Relaxed point defects in Ag3Cu3P2S8 (P1)

Each is one defect in a periodic cell, named by the atoms that it adds and removes. Nearby atoms may have rearranged, and its site needn't be the most stable one. Unless it was free, the lattice is the bulk crystal's, which may come from another functional.

W in place of one Ag atom (Ag11Cu12P8S32W, charge +3), loosely relaxed in r2SCAN:
64
Lattice="6.2533 -6.3033 7.7084 -6.1558 6.42 7.7004 -6.269 -6.31 7.7058" pbc="T T T"
S -0.865 -1.036 2.18
P -0.035 -0.236 3.88
S -0.91 -0.962 5.562
Ag 0.08 -3.363 5.744
Cu -3.209 -0.892 5.799
S 2.537 -3.151 6.01
S -3.776 -3.138 6.008
S -3.724 3.228 5.97
Ag -0.017 -6.287 7.736
S -3.752 -6.104 7.744
S 2.497 -6.132 7.686
P -3.164 -4.099 7.725
P 3.121 -4.128 7.733
Ag 0.043 0.053 7.689
S -3.673 0.291 7.713
P -3.172 2.291 7.703
S -1.115 -4.013 7.82
S -3.982 -3.113 9.371
S 2.292 -3.137 9.36
S -3.92 3.281 9.358
Cu -3.062 -0.988 9.547
Cu -3.162 -7.296 9.65
Cu 3.086 -7.281 9.599
Cu 0.038 -3.265 9.629
Cu -6.202 3.259 9.586
Cu -6.274 -3.156 9.663
S -0.878 -7.504 9.848
S -0.791 -1.129 9.786
S -7.102 -1.037 9.765
P -6.24 -0.002 11.312
S -0.681 -4.532 11.373
Ag -3.167 -4.407 11.436
S -4.204 -0.236 11.399
S -6.887 1.917 11.359
S 1.994 -6.679 11.534
P -0.092 -6.497 11.505
Ag 3.052 -4.362 11.478
S -6.863 -4.343 11.53
P -0.057 -0.118 11.451
Ag -3.098 2.045 11.506
S -4.247 -6.705 11.595
S -0.884 -7.312 13.213
S -7.099 -0.941 13.209
S -0.919 -0.909 13.157
Ag 0.013 -9.715 13.425
Ag 0.06 -3.256 13.367
W -6.322 -3.093 13.373
Cu -3.207 -0.788 13.383
Cu -9.446 -0.843 13.536
Cu -3.157 -7.222 13.555
S -4.084 -3.041 13.587
Ag 0.067 -6.198 15.273
S -7.052 -3.837 15.34
S -3.696 -6.043 15.442
S -1.053 -3.9 15.511
S -1.098 -10.349 15.59
P -3.088 -4.074 15.556
S -3.845 -3.051 17.16
Cu -3.153 -7.294 17.306
Cu -6.111 -3.18 17.276
S -6.859 -4.452 19.014
S -4.242 -6.67 19.229
Ag -3.167 -4.389 19.317
Ag -6.129 -6.182 22.945

W in place of one Ag atom (Ag11Cu12P8S32W, charge +1), loosely relaxed in r2SCAN:
64
Lattice="6.2533 -6.3033 7.7084 -6.1558 6.42 7.7004 -6.269 -6.31 7.7058" pbc="T T T"
S -0.878 -1.016 2.119
P -0.067 -0.234 3.837
S -0.916 -1.012 5.516
Ag 0.105 -3.423 5.77
Cu -3.207 -0.883 5.762
S -3.773 -3.142 6.016
S 2.544 -3.142 6.024
S -3.739 3.225 6.001
S -3.774 -6.105 7.733
S 2.484 -6.108 7.701
P -3.166 -4.105 7.74
S -3.693 0.273 7.695
P -3.171 2.275 7.731
S -1.117 -4.06 7.842
P 3.101 -4.111 7.757
S -3.964 -3.122 9.39
S 2.268 -3.139 9.394
S -3.956 3.259 9.375
Cu -3.073 -0.972 9.54
Cu -3.181 -7.338 9.617
Cu 3.07 -7.303 9.599
Cu 0.005 -3.217 9.631
Cu -6.233 3.279 9.583
Cu -6.25 -3.118 9.716
S -7.08 -1.005 9.733
S -0.896 -7.483 9.829
S -0.79 -1.078 9.757
P -6.265 0.013 11.34
S -0.748 -4.514 11.369
S -4.206 -0.247 11.396
P -0.06 -0.104 11.445
S -6.878 1.961 11.356
S 1.954 -6.681 11.514
P -0.136 -6.474 11.479
S -6.913 -4.406 11.49
Ag 3.032 -4.373 11.512
Ag -3.097 2.022 11.498
S -4.263 -6.691 11.553
Ag -3.281 -4.283 11.658
S -0.94 -0.928 13.125
S -0.92 -7.305 13.185
S -7.092 -1.102 13.161
Ag 0.057 -3.295 13.376
W -6.362 -3.215 13.392
Cu -3.213 -0.71 13.392
Ag 0.009 -9.707 13.477
Cu -3.189 -7.177 13.514
Cu -9.4 -0.853 13.542
S -4.139 -2.896 13.671
Ag 0.047 -6.181 15.239
Ag -6.194 -6.185 15.307
Ag -6.202 0.051 15.306
S -7.113 -3.856 15.415
S -3.687 -6.096 15.471
P -3.121 -4.088 15.481
S -1.072 -3.897 15.513
S -1.121 -10.318 15.635
S -3.848 -3.085 17.149
Cu -6.111 -3.153 17.298
Cu -3.123 -7.304 17.371
S -6.848 -4.431 19.047
S -4.246 -6.674 19.258
Ag -3.147 -4.394 19.295
Ag -6.144 -6.109 22.829

W in place of one Ag atom (Ag11Cu12P8S32W, charge -1), loosely relaxed in r2SCAN:
64
Lattice="6.2533 -6.3033 7.7084 -6.1558 6.42 7.7004 -6.269 -6.31 7.7058" pbc="T T T"
S -0.808 -1.469 2.275
P -0.102 -0.114 3.752
S -0.818 -1.044 5.504
Ag 0.154 -3.394 5.608
Cu -3.081 -0.983 5.67
S -3.797 -3.205 5.986
S -3.841 3.223 5.959
S 2.594 -3.133 6.081
Ag -6.011 0.27 7.514
S -3.517 0.275 7.595
P -3.058 2.289 7.598
S 2.536 -6.168 7.681
P 3.161 -4.18 7.763
P -3.22 -4.084 7.763
S -1.177 -3.853 7.788
S -4.004 -6 7.947
Ag 0.117 -6.023 8.168
S -3.858 3.223 9.271
S 2.315 -3.171 9.363
S -3.976 -3.042 9.391
Cu -6.245 -3.065 9.451
Cu -2.926 -1.003 9.472
S -6.986 -0.942 9.544
Cu 3.181 -7.47 9.564
Cu -3.177 -7.351 9.679
Cu 0.05 -3.373 9.654
S -0.669 -1.154 9.756
S -0.909 -7.568 9.928
Cu -6.114 2.811 9.917
S -4.01 -0.067 11.203
S -0.77 -4.587 11.394
P -6.069 -0.485 11.381
P -0.011 -0.134 11.431
S 1.991 -6.758 11.489
P -0.113 -6.545 11.543
Ag 2.939 -4.457 11.507
S -7.225 -3.54 11.522
Ag -3.03 2.247 11.535
S -4.242 -6.826 11.612
Ag -3.416 -4.43 11.587
S -6.823 1.482 11.591
S -0.901 -0.932 13.119
W -6.511 -2.323 13.178
Cu -3.163 -0.662 13.218
S -0.855 -7.294 13.295
Ag -0.034 -9.733 13.435
S -4.311 -2.641 13.362
Ag -0.074 -3.384 13.465
Cu -3.144 -7.134 13.577
Cu -9.712 -0.814 13.776
S -7.499 -0.565 14.017
S -7.173 -3.814 15.143
Ag -6.157 -6.183 15.26
P -3.116 -4.113 15.384
S -3.669 -6.141 15.544
Ag -0.119 -0.324 15.473
S -1.054 -10.564 15.6
S -1.064 -3.897 15.658
Cu -6.132 -3.215 17.059
S -3.879 -3.166 17.114
Cu -3.038 -7.285 17.424
S -6.778 -4.464 18.95
Ag -3.056 -4.434 19.168
S -4.218 -6.726 19.329

W in place of one Ag atom (Ag11Cu12P8S32W, charge -3), loosely relaxed in r2SCAN:
64
Lattice="6.2533 -6.3033 7.7084 -6.1558 6.42 7.7004 -6.269 -6.31 7.7058" pbc="T T T"
S -0.867 -1.425 2.232
P -0.121 -0.139 3.736
S -0.906 -1.071 5.466
Ag 0.187 -3.385 5.599
Cu -3.163 -0.911 5.682
S -3.833 -3.2 5.983
S 2.605 -3.118 6.119
S -3.943 3.192 6.057
Ag 0.108 -0.097 7.527
S 2.56 -6.17 7.627
S -3.706 0.25 7.59
P -3.224 -4.074 7.75
P -3.01 2.272 7.731
P 3.18 -4.182 7.785
S -1.173 -3.846 7.761
S -3.913 -6.018 7.943
Ag 0.118 -6.017 8.029
S -4.113 3.22 9.292
S 2.362 -3.218 9.415
S -3.966 -3.053 9.389
Cu -2.971 -0.975 9.406
Cu 3.132 -7.43 9.531
Cu -6.23 -3.061 9.483
S -6.956 -0.927 9.547
Cu 0.09 -3.352 9.603
Cu -3.2 -7.493 9.731
S -0.698 -1.164 9.772
Cu -6.319 2.793 9.793
S -0.92 -7.56 9.86
S -3.956 0.12 11.106
S -0.754 -4.58 11.331
P -5.977 -0.414 11.35
P 0.007 -0.119 11.42
S 1.977 -6.706 11.454
P -0.124 -6.538 11.491
Ag -3.345 -4.553 11.487
Ag -3.033 2.473 11.473
S -4.261 -6.875 11.64
S -7.151 -3.561 11.567
S -6.82 1.513 11.596
Ag -9.285 1.787 11.596
Ag 2.962 -4.372 11.685
S -3.926 -2.585 13.025
S -0.861 -0.841 13.132
Cu -3.105 -0.496 13.122
S -0.887 -7.276 13.24
W -6.163 -2.46 13.181
Ag -0.078 -9.721 13.362
Ag -0.134 -3.386 13.444
Cu -3.183 -7.103 13.625
Cu -9.677 -0.91 13.834
S -7.428 -0.81 14.046
S -6.151 -3.843 14.965
Ag 0.078 -5.909 15.222
P -3.377 -4.104 15.448
Ag -0.016 -0.266 15.485
S -1.031 -10.526 15.592
S -3.648 -6.222 15.64
S -1.265 -3.826 15.56
Cu -6.052 -3.109 17.128
S -3.808 -3.171 17.326
Cu -2.976 -7.271 17.517
S -6.801 -4.46 18.877
S -4.204 -6.768 19.358

W in place of one Ag atom (Ag11Cu12P8S32W, charge -2, atomic moments summing to 0.7 μB), loosely relaxed in r2SCAN:
64
Lattice="6.2533 -6.3033 7.7084 -6.1558 6.42 7.7004 -6.269 -6.31 7.7058" pbc="T T T"
S -0.863 -1.396 2.257
P -0.142 -0.09 3.769
S -0.891 -1.06 5.49
Ag 0.139 -3.378 5.63
Cu -3.153 -0.935 5.67
S -3.835 -3.208 6.007
S 2.569 -3.141 6.112
S -3.883 3.199 6.056
S 2.541 -6.164 7.643
S -3.635 0.248 7.597
P -3.075 2.276 7.74
P 3.158 -4.179 7.791
P -3.239 -4.085 7.778
S -1.193 -3.871 7.79
S -3.968 -6.018 7.971
Ag 0.114 -6.048 8.129
S 2.323 -3.217 9.417
S -3.982 -3.038 9.404
Cu -2.943 -0.98 9.436
S -4.063 3.232 9.353
Cu 3.141 -7.434 9.526
Cu -6.246 -3.034 9.469
S -6.975 -0.9 9.529
Cu -3.222 -7.431 9.739
Cu 0.049 -3.379 9.651
S -0.677 -1.169 9.748
S -0.939 -7.596 9.89
Cu -6.256 2.866 9.904
S -3.996 0.065 11.128
P -6.034 -0.418 11.349
S -0.796 -4.605 11.376
P 0.003 -0.127 11.406
S 1.953 -6.762 11.459
P -0.148 -6.565 11.51
S -7.241 -3.479 11.527
Ag -2.966 2.374 11.522
Ag -3.423 -4.455 11.569
S -6.838 1.523 11.602
S -4.28 -6.814 11.654
Ag 2.934 -4.461 11.656
S -0.893 -0.87 13.11
Cu -3.136 -0.535 13.125
S -0.909 -7.328 13.248
S -4.139 -2.561 13.199
W -6.378 -2.385 13.197
Ag -0.072 -9.771 13.371
Ag -0.094 -3.353 13.425
Cu -3.207 -7.163 13.628
Cu -9.688 -0.874 13.835
S -7.458 -0.65 14.004
S -6.699 -3.826 14.961
Ag 0.148 -6.035 15.148
Ag -6.127 -6.281 15.221
P -3.15 -4.138 15.42
Ag -0.072 -0.279 15.467
S -1.054 -10.525 15.602
S -3.633 -6.195 15.625
S -1.085 -3.886 15.622
Cu -6.038 -3.131 16.969
S -3.803 -3.176 17.196
Cu -3.005 -7.315 17.505
S -6.749 -4.461 18.849
Ag -3.065 -4.469 19.251
S -4.211 -6.756 19.365

W in place of one Ag atom (Ag11Cu12P8S32W, atomic moments summing to 0.8 μB), loosely relaxed in r2SCAN:
64
Lattice="6.2533 -6.3033 7.7084 -6.1558 6.42 7.7004 -6.269 -6.31 7.7058" pbc="T T T"
S -0.962 -1.18 1.441
P -0.028 -0.153 3.839
Ag -0.062 -3.278 5.631
S -0.848 -0.867 5.624
Cu -3.112 -0.697 5.722
S -3.658 3.192 5.94
S 2.408 -3.118 5.981
S -3.653 -3.028 6.003
S 2.275 -6.024 7.664
P 3.047 -4.071 7.715
P -3.127 -3.965 7.738
Ag -6.193 -0.186 7.705
S -3.722 0.324 7.689
P -3.106 2.314 7.72
S -3.872 -6.105 7.84
S -1.091 -4.004 7.842
Ag -0.011 0.041 7.821
Cu 3.021 -7.303 9.396
S 2.154 -3.1 9.356
S -3.87 -2.987 9.398
Cu -6.237 3.161 9.385
S -3.949 3.258 9.37
Cu -3.171 -0.755 9.629
Cu -6.11 -3.268 9.724
Cu -0.075 -3.227 9.687
Cu -3.236 -7.341 9.767
S -7.149 -1.17 9.842
S -0.921 -7.434 9.869
S -0.906 -1.094 9.931
Ag 3.189 -4.528 11.222
S -6.875 1.934 11.248
P -6.39 -0.059 11.449
S 2.014 -6.766 11.476
P -0.071 -6.482 11.518
S -0.58 -4.496 11.504
S -6.853 -4.444 11.491
Ag -3.094 -4.298 11.459
P -0.056 -0.023 11.468
Ag -3.198 1.958 11.526
S -4.312 -0.339 11.559
S -4.187 -6.548 11.672
S -7.312 -0.776 13.136
S -0.871 -7.361 13.209
Ag 0.133 -9.709 13.354
S -0.948 -0.815 13.355
Ag 0.123 -3.087 13.532
Ag -6.219 -3.043 13.483
Cu -3.142 -7.246 13.575
Cu -9.701 -0.812 13.628
Cu -3.258 -0.833 13.564
S -3.734 -3.096 13.694
Ag -6.338 0.044 15.336
S -3.788 -6.075 15.435
S -1.101 -4.206 15.419
P -3.138 -4.102 15.4
S -7.332 -3.932 15.531
S -0.528 -10.591 15.556
S -3.906 -3.074 17.053
Cu -3.177 -7.313 17.314
Cu -6.164 -3.087 17.276
S -6.914 -4.392 19.034
S -4.268 -6.574 19.236
Ag -3.149 -4.274 19.224
W -6.106 -6.226 22.926

W in place of one Ag atom (Ag11Cu12P8S32W, charge +2, atomic moments summing to 0.8 μB), loosely relaxed in r2SCAN:
64
Lattice="6.2533 -6.3033 7.7084 -6.1558 6.42 7.7004 -6.269 -6.31 7.7058" pbc="T T T"
S -0.869 -1.037 2.149
P -0.058 -0.234 3.853
S -0.919 -0.983 5.535
Ag 0.083 -3.386 5.761
Cu -3.211 -0.878 5.775
S -3.781 -3.133 6.02
S 2.533 -3.143 6.021
S -3.729 3.228 5.985
S -3.774 -6.105 7.74
S 2.483 -6.117 7.699
P -3.172 -4.103 7.737
P 3.102 -4.117 7.749
S -3.689 0.283 7.704
P -3.165 2.281 7.713
S -1.122 -4.043 7.833
S -3.972 -3.122 9.388
S 2.274 -3.135 9.381
S -3.938 3.261 9.362
Cu -3.078 -0.981 9.548
Cu -3.182 -7.322 9.631
Cu 3.081 -7.288 9.602
Cu 0.013 -3.234 9.628
Cu -6.223 3.249 9.577
Cu -6.267 -3.137 9.694
S -0.896 -7.49 9.835
S -0.8 -1.1 9.761
S -7.098 -1.024 9.752
P -6.255 -0.009 11.329
S -0.72 -4.522 11.367
S -4.211 -0.254 11.415
P -0.068 -0.109 11.437
S -6.892 1.92 11.369
S 1.965 -6.682 11.521
P -0.123 -6.484 11.486
S -6.891 -4.378 11.507
Ag 3.036 -4.373 11.498
Ag -3.102 2.032 11.51
S -4.263 -6.691 11.564
Ag -3.226 -4.325 11.588
S -0.939 -0.926 13.125
S -0.91 -7.31 13.195
S -7.115 -0.995 13.162
Ag 0.065 -3.279 13.364
W -6.331 -3.145 13.374
Cu -3.216 -0.763 13.407
Ag 0.005 -9.718 13.46
Cu -3.18 -7.192 13.518
Cu -9.438 -0.843 13.536
S -4.066 -3.003 13.67
Ag 0.047 -6.178 15.249
Ag -6.223 -6.211 15.35
S -3.706 -6.059 15.444
S -7.086 -3.834 15.37
Ag -6.197 0.086 15.357
P -3.134 -4.074 15.536
S -1.098 -3.885 15.496
S -1.117 -10.336 15.623
S -3.862 -3.059 17.168
Cu -3.15 -7.293 17.328
Cu -6.123 -3.162 17.284
S -6.859 -4.438 19.031
S -4.256 -6.674 19.238
Ag -3.172 -4.393 19.321
Ag -6.139 -6.128 22.838
